Relaxed structures from a DFT study of an N vacancy near the interface of pseudomorphic Al0.25Ga0.75N on GaN(0001)

They can include metastable forms and reference structures, such as a clean host or a free molecule. Learned potentials proposed many of the starting structures, and made any amorphous part.

A periodic cell (Al20Ga140N159, net moment 1 μB), relaxed in r2SCAN:
319
Lattice="12.7344 0 0 0 11.0283 0 0 0 25.7721" pbc="T T T"
N 0.003 1.836 0.712
N 3.187 1.833 0.667
N 6.372 1.835 0.711
N 9.556 1.834 0.668
N 1.594 4.59 0.712
N 4.782 4.59 0.712
N 7.963 4.59 0.712
N 11.149 4.591 0.713
N 0.003 7.348 0.668
N 6.371 7.348 0.666
N 3.186 7.35 0.711
N 9.555 7.35 0.714
N 1.596 10.103 0.713
N 4.777 10.102 0.711
N 7.965 10.104 0.713
N 11.145 10.104 0.715
Ga 1.599 0.917 1.337
Ga 4.775 0.916 1.334
Ga 7.969 0.918 1.337
Ga 11.142 0.918 1.34
Ga 0.004 3.672 1.349
Ga 3.188 3.665 1.335
Ga 6.373 3.671 1.346
Ga 9.556 3.666 1.339
Ga 1.59 6.432 1.337
Ga 4.784 6.434 1.335
Ga 7.958 6.432 1.338
Ga 11.152 6.432 1.341
Ga 0.003 9.179 1.341
Ga 6.371 9.18 1.337
Ga 3.187 9.185 1.35
Ga 9.555 9.186 1.351
N 1.597 0.911 3.292
N 4.783 0.909 3.289
N 7.97 0.914 3.293
N 11.149 0.915 3.297
N 0.008 3.67 3.301
N 3.193 3.666 3.292
N 6.379 3.669 3.296
N 9.562 3.668 3.296
N 1.596 6.427 3.294
N 4.782 6.431 3.291
N 7.964 6.429 3.294
N 11.152 6.428 3.299
N 0.006 9.179 3.299
N 3.188 9.181 3.303
N 6.374 9.182 3.293
N 9.558 9.185 3.303
Ga 0.008 1.833 3.936
Ga 3.191 1.825 3.924
Ga 6.375 1.83 3.927
Ga 9.56 1.832 3.937
Ga 1.601 4.589 3.927
Ga 4.788 4.591 3.92
Ga 7.97 4.59 3.93
Ga 11.153 4.589 3.938
Ga 0.009 7.344 3.942
Ga 3.187 7.343 3.936
Ga 6.374 7.346 3.934
Ga 9.558 7.346 3.933
Ga 1.597 10.102 3.934
Ga 4.782 10.1 3.931
Ga 7.965 10.104 3.932
Ga 11.151 10.105 3.936
N 0.012 1.838 5.894
N 3.194 1.815 5.874
N 6.377 1.828 5.883
N 9.563 1.831 5.892
N 1.61 4.582 5.882
N 4.798 4.592 5.871
N 7.976 4.589 5.885
N 11.162 4.587 5.896
N 0.015 7.339 5.9
N 3.184 7.337 5.894
N 6.375 7.344 5.888
N 9.56 7.347 5.889
N 1.599 10.099 5.89
N 4.781 10.093 5.887
N 7.967 10.102 5.888
N 11.153 10.105 5.892
Ga 1.599 0.909 6.524
Ga 4.787 0.903 6.517
Ga 7.97 0.912 6.524
Ga 11.157 0.916 6.533
Ga 0.025 3.675 6.539
Ga 3.211 3.658 6.485
Ga 6.383 3.667 6.516
Ga 9.566 3.67 6.526
Ga 1.601 6.407 6.543
Ga 4.782 6.426 6.522
Ga 7.967 6.427 6.524
Ga 11.149 6.427 6.528
Ga 0.008 9.181 6.529
Ga 3.188 9.175 6.531
Ga 6.375 9.182 6.525
Ga 9.56 9.187 6.527
N 3.252 3.631 8.419
N 1.596 0.911 8.479
N 4.794 0.892 8.471
N 7.972 0.914 8.478
N 11.162 0.925 8.49
N 0.041 3.688 8.511
N 6.394 3.665 8.472
N 9.571 3.674 8.479
N 1.595 6.383 8.514
N 4.775 6.427 8.477
N 7.963 6.429 8.479
N 11.143 6.432 8.48
N 0.006 9.178 8.482
N 3.181 9.167 8.492
N 6.374 9.18 8.479
N 9.559 9.192 8.484
Ga 3.204 1.811 9.093
Ga 6.377 1.826 9.11
Ga 9.562 1.837 9.116
Ga 0.018 1.851 9.137
Ga 4.802 4.586 9.094
Ga 7.977 4.591 9.116
Ga 11.159 4.599 9.121
Ga 0.003 7.338 9.121
Ga 3.174 7.324 9.137
Ga 6.367 7.344 9.114
Ga 9.552 7.352 9.118
Ga 1.592 10.102 9.12
Ga 4.778 10.088 9.118
Ga 7.961 10.106 9.117
Ga 11.153 10.112 9.121
Ga 1.694 4.528 9.165
N 3.188 1.819 11.045
N 4.777 4.597 11.05
N 6.362 1.828 11.066
N 9.549 1.848 11.069
N 0.024 1.927 11.094
N 7.952 4.599 11.071
N 11.114 4.62 11.07
N 3.108 7.287 11.095
N 6.342 7.35 11.067
N 9.528 7.368 11.074
N 12.695 7.377 11.067
N 1.577 10.12 11.075
N 4.755 10.086 11.074
N 7.945 10.114 11.072
N 11.144 10.146 11.078
Ga 3.134 3.693 11.581
Ga 1.587 0.938 11.708
Ga 4.771 0.907 11.706
Ga 7.959 0.923 11.71
Ga 11.155 0.966 11.715
Ga 6.359 3.669 11.695
Ga 9.541 3.681 11.715
Ga 0.032 3.822 11.738
Ga 4.747 6.428 11.708
Ga 7.939 6.439 11.71
Ga 11.115 6.453 11.716
Ga 3.151 9.162 11.702
Ga 6.356 9.185 11.711
Ga 9.546 9.211 11.701
Ga 12.723 9.206 11.718
Ga 1.471 6.349 11.756
N 3.143 3.66 13.591
N 6.35 3.68 13.64
N 3.17 9.194 13.647
N 9.54 9.201 13.648
N 1.61 0.942 13.666
N 4.732 0.944 13.663
N 7.981 0.944 13.67
N 11.103 0.949 13.673
N 9.536 3.65 13.674
N 12.716 3.685 13.682
N 1.543 6.468 13.714
N 4.792 6.457 13.666
N 7.913 6.458 13.669
N 11.157 6.463 13.677
N 6.355 9.16 13.671
N 12.721 9.165 13.676
Al 3.167 1.856 14.244
Ga 6.356 1.843 14.283
Al 9.541 1.847 14.277
Ga 12.725 1.844 14.29
Ga 1.577 4.606 14.298
Ga 4.747 4.597 14.257
Ga 7.941 4.602 14.285
Ga 11.122 4.609 14.3
Ga 3.173 7.361 14.292
Al 6.353 7.356 14.273
Ga 9.534 7.363 14.289
Al 12.712 7.367 14.292
Ga 1.582 10.117 14.288
Ga 4.761 10.116 14.283
Ga 7.947 10.116 14.287
Ga 11.13 10.121 14.288
N 3.174 1.853 16.146
N 9.541 1.845 16.17
N 6.357 1.879 16.238
N 12.725 1.879 16.247
N 4.789 4.579 16.222
N 7.915 4.583 16.241
N 3.175 7.395 16.248
N 6.355 7.357 16.166
N 9.537 7.396 16.245
N 12.719 7.362 16.181
N 1.614 10.099 16.244
N 4.733 10.099 16.239
N 7.979 10.097 16.243
N 11.1 10.1 16.245
N 1.553 4.582 16.251
N 11.16 4.586 16.253
Ga 1.593 0.932 16.842
Ga 4.756 0.932 16.838
Ga 7.954 0.928 16.847
Ga 3.174 3.675 16.848
Al 6.352 3.682 16.835
Al 12.724 3.682 16.845
Ga 1.576 6.445 16.849
Ga 4.77 6.438 16.842
Ga 7.94 6.443 16.848
Al 3.175 9.197 16.845
Ga 6.355 9.189 16.846
Al 9.54 9.197 16.845
Ga 11.127 0.929 16.851
Ga 9.537 3.675 16.851
Ga 11.134 6.445 16.856
Ga 12.724 9.194 16.853
N 6.357 3.681 18.728
N 12.726 3.68 18.737
N 3.176 9.194 18.736
N 9.543 9.195 18.737
N 1.62 0.944 18.801
N 4.734 0.943 18.797
N 7.984 0.942 18.804
N 11.102 0.942 18.807
N 3.177 3.641 18.804
N 9.541 3.642 18.807
N 1.551 6.456 18.806
N 4.801 6.453 18.801
N 7.918 6.456 18.804
N 11.167 6.457 18.811
N 6.359 9.155 18.803
N 12.727 9.158 18.808
Al 3.178 1.842 19.408
Ga 6.359 1.849 19.405
Al 9.543 1.841 19.41
Ga 12.729 1.848 19.409
Ga 1.579 4.595 19.409
Ga 4.774 4.595 19.41
Ga 7.944 4.595 19.408
Ga 11.14 4.595 19.411
Ga 3.178 7.362 19.408
Al 6.359 7.355 19.407
Ga 9.542 7.363 19.412
Al 12.728 7.357 19.41
Ga 1.592 10.112 19.41
Ga 4.763 10.111 19.407
Ga 7.957 10.11 19.409
Ga 11.129 10.11 19.412
N 3.18 1.839 21.297
N 9.547 1.839 21.298
N 6.363 7.353 21.296
N 12.731 7.354 21.299
N 6.363 1.877 21.364
N 12.731 1.877 21.367
N 1.556 4.577 21.367
N 4.805 4.577 21.367
N 7.921 4.577 21.367
N 11.172 4.577 21.369
N 3.18 7.391 21.366
N 9.546 7.392 21.369
N 1.621 10.092 21.367
N 4.739 10.092 21.366
N 7.988 10.091 21.367
N 11.106 10.091 21.369
Ga 1.595 0.924 21.973
Ga 4.766 0.924 21.971
Ga 7.962 0.924 21.971
Ga 11.133 0.924 21.973
Ga 3.18 3.669 21.972
Al 6.364 3.676 21.972
Ga 9.547 3.67 21.972
Al 12.731 3.677 21.973
Ga 1.582 6.438 21.972
Ga 4.779 6.438 21.971
Ga 7.948 6.438 21.972
Ga 11.146 6.438 21.973
Al 3.18 9.191 21.971
Ga 6.364 9.184 21.971
Al 9.547 9.191 21.974
Ga 12.731 9.184 21.973
N 1.627 0.937 23.929
N 4.741 0.937 23.928
N 7.994 0.938 23.928
N 11.108 0.937 23.929
N 3.184 3.634 23.928
N 9.551 3.634 23.929
N 0 3.675 23.866
N 6.367 3.674 23.865
N 1.557 6.452 23.928
N 4.81 6.452 23.928
N 7.924 6.452 23.929
N 11.177 6.452 23.93
N 0 9.148 23.93
N 6.367 9.148 23.928
N 3.183 9.189 23.864
N 9.551 9.189 23.867
Ga 0 1.841 24.532
Al 3.184 1.836 24.54
Ga 6.368 1.84 24.53
Al 9.552 1.836 24.541
Ga 1.588 4.591 24.532
Ga 4.78 4.591 24.531
Ga 7.956 4.591 24.532
Ga 11.147 4.591 24.532
Al 0 7.35 24.541
Ga 3.184 7.355 24.531
Al 6.368 7.35 24.54
Ga 9.552 7.355 24.533
Ga 1.596 10.105 24.532
Ga 4.772 10.104 24.531
Ga 7.963 10.105 24.532
Ga 11.139 10.105 24.533

A periodic cell (Al20Ga140N159, charge +2, net moment 1 μB), relaxed in r2SCAN:
319
Lattice="12.7344 0 0 0 11.0283 0 0 0 25.7721" pbc="T T T"
N 3.183 1.839 0.672
N 6.366 1.84 0.714
N 9.549 1.838 0.669
N 12.733 1.84 0.717
N 1.589 4.594 0.72
N 4.776 4.594 0.717
N 7.956 4.594 0.714
N 11.143 4.594 0.717
N -0.001 7.352 0.672
N 3.182 7.354 0.717
N 6.366 7.352 0.669
N 9.549 7.354 0.714
N 1.592 10.108 0.715
N 4.773 10.108 0.714
N 7.959 10.108 0.714
N 11.139 10.108 0.714
Ga 1.595 0.921 1.33
Ga 4.771 0.921 1.33
Ga 7.963 0.921 1.331
Ga 11.134 0.921 1.33
Ga 3.183 3.67 1.333
Ga 6.367 3.675 1.342
Ga 9.548 3.67 1.33
Ga 12.732 3.676 1.345
Ga 1.585 6.437 1.333
Ga 4.78 6.437 1.33
Ga 7.953 6.436 1.33
Ga 11.145 6.437 1.33
Ga 3.183 9.191 1.342
Ga 6.367 9.185 1.331
Ga 9.549 9.19 1.342
Ga 12.732 9.186 1.33
N 1.592 0.918 3.294
N 4.774 0.919 3.293
N 7.959 0.92 3.293
N 11.137 0.919 3.293
N 3.182 3.674 3.301
N 6.367 3.675 3.3
N 9.547 3.673 3.293
N 12.732 3.676 3.309
N 1.588 6.434 3.302
N 4.777 6.435 3.293
N 7.955 6.434 3.292
N 11.141 6.435 3.293
N 3.183 9.192 3.301
N 6.366 9.188 3.292
N 9.548 9.19 3.3
N 12.732 9.19 3.293
Ga 3.184 1.832 3.916
Ga 6.367 1.837 3.918
Ga 9.547 1.837 3.922
Ga 12.731 1.831 3.912
Ga 1.591 4.595 3.915
Ga 4.779 4.598 3.912
Ga 7.958 4.596 3.918
Ga 11.134 4.598 3.912
Ga 3.187 7.355 3.912
Ga 6.368 7.354 3.921
Ga 9.546 7.353 3.918
Ga 12.728 7.356 3.916
Ga 1.589 10.108 3.918
Ga 4.777 10.109 3.918
Ga 7.957 10.11 3.919
Ga 11.139 10.109 3.918
N 3.184 1.831 5.885
N 6.366 1.838 5.884
N 9.548 1.838 5.885
N 12.731 1.83 5.883
N 1.59 4.595 5.907
N 4.78 4.598 5.883
N 7.957 4.596 5.883
N 11.134 4.598 5.882
N 3.188 7.356 5.883
N 6.367 7.353 5.884
N 9.548 7.352 5.882
N 12.727 7.357 5.885
N 1.59 10.108 5.884
N 4.776 10.109 5.884
N 7.957 10.11 5.882
N 11.139 10.109 5.883
Ga 1.59 0.914 6.505
Ga 4.782 0.914 6.507
Ga 7.957 0.917 6.509
Ga 11.133 0.914 6.507
Ga 3.204 3.664 6.467
Ga 6.372 3.673 6.507
Ga 9.542 3.674 6.507
Ga 12.71 3.663 6.466
Ga 4.78 6.437 6.505
Ga 7.958 6.434 6.508
Ga 11.134 6.436 6.505
Ga 1.59 6.458 6.467
Ga 3.185 9.197 6.507
Ga 6.369 9.191 6.508
Ga 9.546 9.19 6.508
Ga 12.729 9.197 6.507
N 1.59 0.917 8.473
N 4.774 0.92 8.473
N 7.957 0.919 8.472
N 11.14 0.919 8.473
N 3.194 3.669 8.477
N 6.364 3.675 8.476
N 9.549 3.676 8.473
N 12.719 3.668 8.478
N 1.59 6.447 8.477
N 4.774 6.433 8.472
N 7.957 6.433 8.471
N 11.14 6.433 8.472
N -0.001 9.19 8.473
N 3.181 9.19 8.476
N 6.366 9.19 8.471
N 9.548 9.19 8.473
Ga 1.589 4.594 8.818
Ga 3.183 1.82 9.091
Ga 6.369 1.835 9.102
Ga 9.545 1.836 9.1
Ga 12.731 1.818 9.093
Ga 4.788 4.605 9.093
Ga 7.958 4.599 9.097
Ga 11.123 4.605 9.093
Ga 3.198 7.358 9.094
Ga 6.372 7.356 9.101
Ga 9.543 7.355 9.103
Ga 12.717 7.36 9.091
Ga 1.589 10.105 9.102
Ga 4.78 10.108 9.098
Ga 7.956 10.111 9.103
Ga 11.136 10.108 9.097
N 0.007 1.833 11.057
N 3.173 1.838 11.053
N 6.364 1.838 11.064
N 9.551 1.84 11.059
N 4.766 4.606 11.058
N 7.959 4.604 11.059
N 11.142 4.606 11.057
N 3.186 7.341 11.059
N 9.552 7.348 11.063
N 12.729 7.343 11.053
N 6.363 7.352 11.058
N 1.588 10.11 11.065
N 4.777 10.108 11.059
N 7.955 10.111 11.063
N 11.143 10.107 11.059
Ga 1.592 0.909 11.722
Ga 4.795 0.902 11.714
Ga 7.959 0.914 11.71
Ga 11.117 0.901 11.713
Ga 6.391 3.669 11.701
Ga 9.524 3.667 11.712
Ga 4.789 6.442 11.721
Ga 7.956 6.44 11.711
Ga 11.129 6.442 11.722
Ga 3.19 9.214 11.703
Ga 6.372 9.187 11.71
Ga 9.542 9.188 11.698
Ga 12.725 9.211 11.715
Ga 3.333 3.588 11.771
Ga 12.581 3.589 11.757
Ga 1.589 6.606 11.771
N 0.002 3.677 13.643
N 6.364 3.677 13.639
N 3.182 9.187 13.64
N 9.55 9.192 13.64
N 1.622 0.933 13.667
N 4.741 0.938 13.662
N 7.989 0.94 13.663
N 11.114 0.938 13.662
N 3.182 3.64 13.669
N 9.552 3.642 13.662
N 1.56 6.45 13.67
N 4.807 6.452 13.668
N 7.927 6.452 13.664
N 11.171 6.452 13.667
N -0.001 9.151 13.663
N 6.366 9.156 13.664
Ga 0.001 1.817 14.309
Al 3.182 1.818 14.294
Ga 6.37 1.837 14.297
Al 9.548 1.838 14.281
Ga 1.591 4.595 14.301
Ga 4.795 4.608 14.311
Ga 7.958 4.599 14.297
Ga 11.124 4.608 14.309
Ga 3.204 7.362 14.312
Al 6.373 7.358 14.282
Ga 9.543 7.359 14.297
Al 12.715 7.359 14.295
Ga 1.591 10.102 14.301
Ga 4.779 10.107 14.297
Ga 7.958 10.112 14.294
Ga 11.136 10.107 14.297
N 3.183 1.839 16.17
N 9.551 1.839 16.165
N 0 1.875 16.243
N 6.366 1.874 16.24
N 1.56 4.577 16.233
N 4.805 4.578 16.245
N 7.927 4.577 16.241
N 11.174 4.577 16.243
N 0.001 7.352 16.17
N 3.182 7.387 16.246
N 6.366 7.352 16.167
N 9.551 7.388 16.241
N 1.622 10.091 16.243
N 4.743 10.092 16.241
N 7.989 10.092 16.24
N 11.112 10.092 16.241
Ga 1.598 0.921 16.865
Ga 4.771 0.922 16.862
Ga 7.965 0.922 16.858
Ga 11.132 0.922 16.861
Ga 3.184 3.668 16.864
Al 6.369 3.674 16.856
Ga 9.547 3.666 16.861
Al 12.733 3.676 16.857
Ga 1.584 6.438 16.865
Ga 4.785 6.439 16.866
Ga 7.952 6.438 16.86
Ga 11.145 6.439 16.864
Al 3.183 9.193 16.858
Ga 6.368 9.184 16.859
Al 9.549 9.191 16.853
Ga 12.733 9.185 16.863
N 0 3.677 18.737
N 6.366 3.676 18.738
N 3.182 9.19 18.739
N 9.55 9.191 18.737
N 1.624 0.938 18.808
N 4.741 0.938 18.807
N 7.991 0.939 18.805
N 11.109 0.939 18.806
N 3.182 3.639 18.807
N 9.55 3.639 18.806
N 1.558 6.451 18.807
N 4.807 6.452 18.808
N 7.925 6.452 18.806
N 11.175 6.452 18.807
N -0.001 9.152 18.808
N 6.366 9.153 18.806
Ga -0.001 1.845 19.422
Al 3.183 1.838 19.419
Ga 6.367 1.845 19.421
Al 9.55 1.838 19.418
Ga 1.585 4.591 19.424
Ga 4.782 4.592 19.422
Ga 7.952 4.592 19.421
Ga 11.148 4.592 19.422
Al -0.001 7.352 19.419
Ga 3.183 7.36 19.423
Al 6.367 7.353 19.418
Ga 9.549 7.36 19.42
Ga 1.597 10.105 19.423
Ga 4.769 10.106 19.421
Ga 7.964 10.106 19.419
Ga 11.135 10.106 19.421
N 3.183 1.839 21.302
N 9.55 1.838 21.301
N 0 7.352 21.302
N 6.366 7.352 21.302
N -0.001 1.877 21.372
N 6.366 1.876 21.371
N 1.558 4.576 21.373
N 4.807 4.576 21.372
N 7.925 4.576 21.371
N 11.175 4.576 21.372
N 3.182 7.39 21.372
N 9.55 7.39 21.371
N 1.624 10.091 21.372
N 4.741 10.091 21.371
N 7.991 10.091 21.37
N 11.109 10.091 21.371
Ga 1.598 0.923 21.98
Ga 4.768 0.923 21.979
Ga 7.965 0.923 21.978
Ga 11.135 0.923 21.979
Al -0.001 3.676 21.981
Ga 3.183 3.668 21.98
Al 6.366 3.676 21.979
Ga 9.55 3.668 21.979
Ga 1.584 6.437 21.981
Ga 4.781 6.437 21.979
Ga 7.952 6.437 21.978
Ga 11.148 6.437 21.979
Al 3.183 9.19 21.98
Ga 6.367 9.183 21.978
Al 9.55 9.191 21.978
Ga 12.733 9.183 21.979
N 1.625 0.94 23.934
N 4.739 0.939 23.933
N 7.993 0.939 23.931
N 11.107 0.939 23.933
N 3.182 3.636 23.935
N 9.55 3.636 23.933
N -0.001 3.676 23.871
N 6.366 3.676 23.87
N 1.556 6.453 23.935
N 4.809 6.453 23.934
N 7.923 6.453 23.932
N 11.176 6.453 23.933
N -0.001 9.15 23.933
N 3.182 9.19 23.87
N 6.366 9.15 23.932
N 9.549 9.19 23.869
Al 3.183 1.838 24.543
Ga 6.367 1.842 24.531
Al 9.549 1.838 24.541
Ga 12.733 1.843 24.533
Ga 1.587 4.593 24.535
Ga 4.778 4.593 24.533
Ga 7.954 4.593 24.531
Ga 11.145 4.593 24.533
Al -0.001 7.352 24.543
Ga 3.183 7.356 24.533
Al 6.367 7.353 24.541
Ga 9.549 7.357 24.531
Ga 1.594 10.107 24.532
Ga 4.771 10.107 24.532
Ga 7.962 10.107 24.531
Ga 11.137 10.107 24.532

A periodic cell (Al20Ga140N159, net moment 1 μB), relaxed in r2SCAN:
319
Lattice="12.7344 0 0 0 11.0283 0 0 0 25.7721" pbc="T T T"
N 3.178 1.835 0.667
N 6.36 1.837 0.713
N 9.544 1.834 0.665
N 12.729 1.836 0.712
N 1.584 4.591 0.712
N 4.77 4.592 0.713
N 7.949 4.591 0.712
N 11.137 4.592 0.712
N 6.36 7.35 0.669
N 12.729 7.349 0.666
N 3.178 7.351 0.714
N 9.544 7.351 0.712
N 1.588 10.104 0.713
N 4.767 10.106 0.715
N 7.954 10.105 0.713
N 11.135 10.103 0.711
Ga 1.592 0.918 1.337
Ga 4.763 0.919 1.34
Ga 7.956 0.919 1.338
Ga 11.13 0.917 1.334
Ga 3.177 3.667 1.338
Ga 9.542 3.667 1.334
Ga 12.727 3.672 1.347
Ga 1.58 6.433 1.337
Ga 4.773 6.433 1.341
Ga 7.947 6.433 1.337
Ga 11.142 6.435 1.335
Ga 6.36 9.182 1.339
Ga 9.544 9.187 1.349
Ga 12.729 9.18 1.338
Ga 6.359 3.673 1.351
Ga 3.178 9.186 1.353
N 1.588 0.913 3.292
N 4.762 0.916 3.297
N 7.949 0.915 3.294
N 11.128 0.911 3.289
N 3.173 3.669 3.294
N 6.353 3.672 3.304
N 9.536 3.668 3.289
N 12.722 3.669 3.299
N 1.581 6.428 3.293
N 4.766 6.429 3.299
N 7.947 6.43 3.294
N 11.136 6.433 3.291
N 3.175 9.183 3.306
N 6.357 9.184 3.296
N 9.541 9.185 3.301
N 12.727 9.181 3.295
Ga 3.173 1.836 3.939
Ga 6.356 1.832 3.934
Ga 9.54 1.832 3.931
Ga 12.724 1.825 3.921
Ga 1.581 4.59 3.927
Ga 4.76 4.59 3.938
Ga 7.947 4.591 3.93
Ga 11.126 4.593 3.92
Ga 3.172 7.344 3.939
Ga 6.357 7.348 3.937
Ga 9.541 7.346 3.931
Ga 12.728 7.345 3.939
Ga 1.582 10.103 3.934
Ga 4.766 10.106 3.936
Ga 7.949 10.105 3.932
Ga 11.135 10.101 3.931
N 3.169 1.839 5.896
N 6.352 1.832 5.89
N 9.538 1.829 5.885
N 12.721 1.816 5.872
N 1.571 4.584 5.882
N 4.752 4.588 5.897
N 7.94 4.59 5.885
N 11.117 4.594 5.871
N 3.166 7.34 5.898
N 6.355 7.349 5.891
N 9.54 7.345 5.886
N 12.731 7.339 5.896
N 1.581 10.1 5.891
N 4.762 10.107 5.893
N 7.948 10.104 5.888
N 11.135 10.094 5.887
Ga 1.581 0.911 6.524
Ga 4.759 0.918 6.533
Ga 7.945 0.913 6.524
Ga 11.129 0.904 6.517
Ga 3.155 3.677 6.54
Ga 6.349 3.671 6.526
Ga 9.532 3.669 6.516
Ga 12.704 3.658 6.484
Ga 1.58 6.408 6.542
Ga 4.765 6.428 6.529
Ga 7.948 6.428 6.524
Ga 11.132 6.427 6.522
Ga 3.172 9.181 6.529
Ga 6.355 9.188 6.527
Ga 9.54 9.182 6.524
Ga 12.727 9.177 6.532
N 12.661 3.632 8.42
N 1.584 0.912 8.479
N 4.752 0.926 8.49
N 7.942 0.915 8.478
N 11.122 0.893 8.471
N 3.137 3.691 8.51
N 6.343 3.675 8.482
N 9.52 3.666 8.47
N 1.585 6.384 8.513
N 4.771 6.433 8.48
N 7.951 6.43 8.479
N 11.139 6.428 8.477
N -0.001 9.168 8.49
N 3.175 9.179 8.485
N 6.356 9.193 8.482
N 9.54 9.181 8.481
Ga 6.353 1.837 9.119
Ga 9.539 1.828 9.108
Ga 12.712 1.811 9.096
Ga 3.162 1.853 9.135
Ga 4.753 4.599 9.121
Ga 7.94 4.592 9.116
Ga 11.11 4.587 9.094
Ga 0.006 7.326 9.135
Ga 3.177 7.337 9.123
Ga 9.547 7.344 9.116
Ga 6.362 7.354 9.116
Ga 1.586 10.103 9.12
Ga 4.764 10.113 9.121
Ga 7.951 10.107 9.117
Ga 11.139 10.089 9.118
Ga 1.486 4.53 9.165
N 11.134 4.598 11.05
N 6.366 1.845 11.074
N 9.553 1.831 11.061
N 12.729 1.819 11.05
N 3.158 1.93 11.091
N 4.795 4.62 11.071
N 7.968 4.6 11.072
N 0.072 7.29 11.09
N 9.572 7.348 11.072
N 3.217 7.372 11.072
N 6.387 7.371 11.069
N 1.599 10.121 11.075
N 4.775 10.146 11.078
N 7.965 10.115 11.072
N 11.165 10.087 11.074
Ga 0.051 3.7 11.567
Ga 1.596 0.938 11.709
Ga 7.959 0.923 11.71
Ga 11.143 0.908 11.706
Ga 4.758 0.965 11.716
Ga 6.374 3.682 11.704
Ga 9.558 3.668 11.706
Ga 7.973 6.439 11.71
Ga 11.17 6.428 11.708
Ga 4.803 6.453 11.716
Ga 0.03 9.161 11.714
Ga 3.191 9.207 11.706
Ga 6.369 9.209 11.712
Ga 9.559 9.188 11.7
Ga 3.152 3.817 11.754
Ga 1.703 6.349 11.758
N 0.04 3.699 13.562
N 9.56 9.196 13.647
N 1.633 0.943 13.667
N 4.751 0.949 13.674
N 7.997 0.944 13.669
N 11.122 0.945 13.663
N 3.202 3.649 13.709
N 9.566 3.644 13.664
N 6.38 3.685 13.65
N 1.577 6.468 13.713
N 4.822 6.462 13.676
N 7.94 6.458 13.67
N 11.186 6.458 13.666
N 0.01 9.159 13.671
N 3.194 9.2 13.652
N 6.375 9.165 13.671
Al 3.192 1.843 14.279
Ga 6.375 1.847 14.29
Al 9.56 1.843 14.27
Ga 0.014 1.861 14.255
Ga 1.605 4.605 14.297
Ga 4.795 4.609 14.301
Ga 7.975 4.602 14.285
Ga 11.171 4.597 14.255
Al 0.008 7.361 14.279
Ga 3.204 7.367 14.303
Al 6.381 7.362 14.277
Ga 9.563 7.357 14.285
Ga 1.599 10.117 14.288
Ga 4.785 10.121 14.289
Ga 7.969 10.116 14.287
Ga 11.153 10.116 14.283
N 3.191 1.842 16.173
N 9.558 1.843 16.163
N 0.007 1.888 16.221
N 6.375 1.88 16.245
N 7.939 4.583 16.242
N 11.189 4.579 16.221
N 0.006 7.36 16.172
N 6.378 7.359 16.17
N 9.56 7.393 16.241
N 1.629 10.098 16.244
N 4.753 10.099 16.245
N 7.998 10.097 16.243
N 11.12 10.098 16.24
N 1.566 4.582 16.25
N 4.818 4.586 16.254
N 3.196 7.397 16.255
Ga 1.601 0.932 16.843
Ga 7.973 0.928 16.847
Ga 11.147 0.931 16.838
Al 0.007 3.681 16.843
Ga 3.192 3.674 16.849
Al 6.378 3.682 16.847
Ga 9.564 3.675 16.838
Ga 1.593 6.444 16.848
Ga 7.963 6.442 16.848
Ga 11.157 6.437 16.842
Ga 0.006 9.19 16.849
Al 3.191 9.2 16.848
Ga 6.375 9.19 16.849
Al 9.559 9.196 16.842
Ga 4.777 0.929 16.851
Ga 4.793 6.445 16.856
N 0.003 3.679 18.734
N 6.374 3.68 18.738
N 3.188 9.196 18.739
N 9.556 9.194 18.733
N 1.627 0.944 18.801
N 4.747 0.942 18.807
N 7.997 0.942 18.804
N 11.116 0.943 18.797
N 3.189 3.642 18.806
N 9.558 3.642 18.798
N 1.564 6.456 18.805
N 4.814 6.457 18.811
N 7.931 6.456 18.805
N 11.18 6.453 18.8
N 0.004 9.156 18.805
N 6.372 9.156 18.806
Ga 0.003 1.848 19.41
Al 3.187 1.842 19.408
Ga 6.373 1.848 19.411
Al 9.557 1.842 19.404
Ga 1.59 4.596 19.409
Ga 4.786 4.595 19.411
Ga 7.96 4.595 19.409
Ga 11.153 4.595 19.41
Al 0.004 7.355 19.407
Ga 3.188 7.364 19.411
Al 6.373 7.356 19.411
Ga 9.556 7.362 19.408
Ga 1.601 10.112 19.41
Ga 4.774 10.11 19.412
Ga 7.97 10.11 19.409
Ga 11.141 10.111 19.407
N 3.184 1.839 21.297
N 9.553 1.84 21.294
N 0.001 7.354 21.296
N 6.369 7.354 21.299
N 0.001 1.878 21.367
N 6.369 1.878 21.368
N 1.56 4.577 21.367
N 4.81 4.578 21.369
N 7.928 4.577 21.367
N 11.177 4.578 21.367
N 3.185 7.392 21.369
N 9.553 7.392 21.366
N 1.626 10.093 21.367
N 4.744 10.092 21.369
N 7.993 10.092 21.367
N 11.11 10.093 21.366
Ga 1.599 0.924 21.973
Ga 4.769 0.924 21.973
Ga 7.967 0.924 21.971
Ga 11.136 0.924 21.971
Al 0.001 3.677 21.973
Ga 3.184 3.67 21.972
Al 6.368 3.678 21.973
Ga 9.552 3.67 21.971
Ga 1.586 6.438 21.971
Ga 4.783 6.439 21.973
Ga 7.954 6.438 21.972
Ga 11.15 6.439 21.971
Ga 0 9.184 21.97
Al 3.184 9.192 21.974
Ga 6.368 9.185 21.974
Al 9.552 9.192 21.972
N 1.624 0.938 23.929
N 4.738 0.939 23.929
N 7.991 0.939 23.928
N 11.105 0.938 23.928
N 3.181 3.635 23.929
N 9.548 3.635 23.928
N 6.364 3.676 23.866
N 12.732 3.675 23.865
N 1.555 6.453 23.928
N 4.808 6.453 23.929
N 7.921 6.453 23.929
N 11.175 6.453 23.928
N 6.364 9.149 23.93
N 12.732 9.149 23.927
N 3.181 9.19 23.866
N 9.548 9.19 23.864
Al 3.181 1.837 24.541
Ga 6.364 1.842 24.532
Al 9.547 1.837 24.539
Ga 12.731 1.841 24.531
Ga 1.585 4.592 24.531
Ga 4.776 4.593 24.532
Ga 7.952 4.592 24.531
Ga 11.143 4.592 24.531
Ga 3.181 7.356 24.533
Al 6.364 7.351 24.542
Ga 9.548 7.356 24.531
Al 12.732 7.351 24.54
Ga 1.593 10.106 24.532
Ga 4.769 10.107 24.533
Ga 7.96 10.106 24.532
Ga 11.136 10.105 24.531
